Ta6RhSb (P-4m2)

Ta6RhSb was built from Ta3Rh (Pm-3n; itself a constructed crystal) by making a 2 + 2 superlattice of Rh and Sb (001) planes.

How was it computed?
Our DFT code relaxed the cell in r2SCAN, with our DFT code's soft PAW datasets, plane waves to 500 eV, Gaussian smearing of 0.1 eV. That geometry also served for the hybrid HSE06 (our DFT code). A copy was also relaxed with PBEsol (our DFT code) and the machine-learned potential MACE-MPA-0.

Computing times, on virtual CPUs of a shared AMD EPYC server
Method | k-points | One run
r2SCAN (our DFT code) | 7×7×3 | 2.6 min on 1 CPU
r2SCAN (VASP) | 7×7×3 | not given
PBEsol (our DFT code) | 7×7×3 | 91 s on 1 CPU
MS-B86bl (VASP) | 7×7×3 | not given
r2SCAN+SOC (our DFT code) | 7×7×3 | 7.1 min on 6 CPUs
HSE06 (our DFT code) | 7×7×3 | 2.8 min on 12 CPUs
MACE-MPA-0 | n/a | under 1 s on 1 CPU
One run is the wall time to compute the 16-atom cell from scratch, at fixed geometry with those k-points, plus any analysis of its bands, orbitals and charges, which differs between methods.

HSE06 tends to make a metal's bands too wide and its moments too large, so a GGA is often nearer to measurement. The density of states is a broadened average over interpolated bands, and can be 20% or more from the value at the Fermi level itself.

Where are the atoms?
{"space_group": "P-4m2 (No. 115)", "abc_angstrom": [5.206, 5.206, 10.431], "angles": [90, 90, 90], "sites": [["Sb", "2g", 0, 0.5, 0.1246], ["Rh", "2g", 0.5, 0, 0.3787], ["Ta", "4j", 0.2524, 0, 0.1287], ["Ta", "4j", 0, 0.2469, 0.3794], ["Ta", "2f", 0.5, 0.5, 0.2585], ["Ta", "1b", 0.5, 0.5, 0], ["Ta", "1c", 0.5, 0.5, 0.5]]}

What is known of its stability?
At 0 K, MACE-MPA-0 finds no imaginary vibration in a supercell of 64 atoms.

What does the calculation predict?
Formation energy (eV/atom): r2SCAN gives −0.214, PBEsol gives −0.197, MACE-MPA-0 gives −0.179
Volume per atom (Å³): r2SCAN gives 17.67, PBEsol gives 17.36, MACE-MPA-0 gives 17.72
Bulk modulus (GPa): MACE-MPA-0 gives 254
Density of states within 0.4 eV of E_F (states/eV per atom): r2SCAN gives 0.69, HSE06 gives 0.55, PBEsol gives 0.76

It has no band gap in r2SCAN, and the states at the Fermi level are mainly Ta d. It has none in HSE06 either.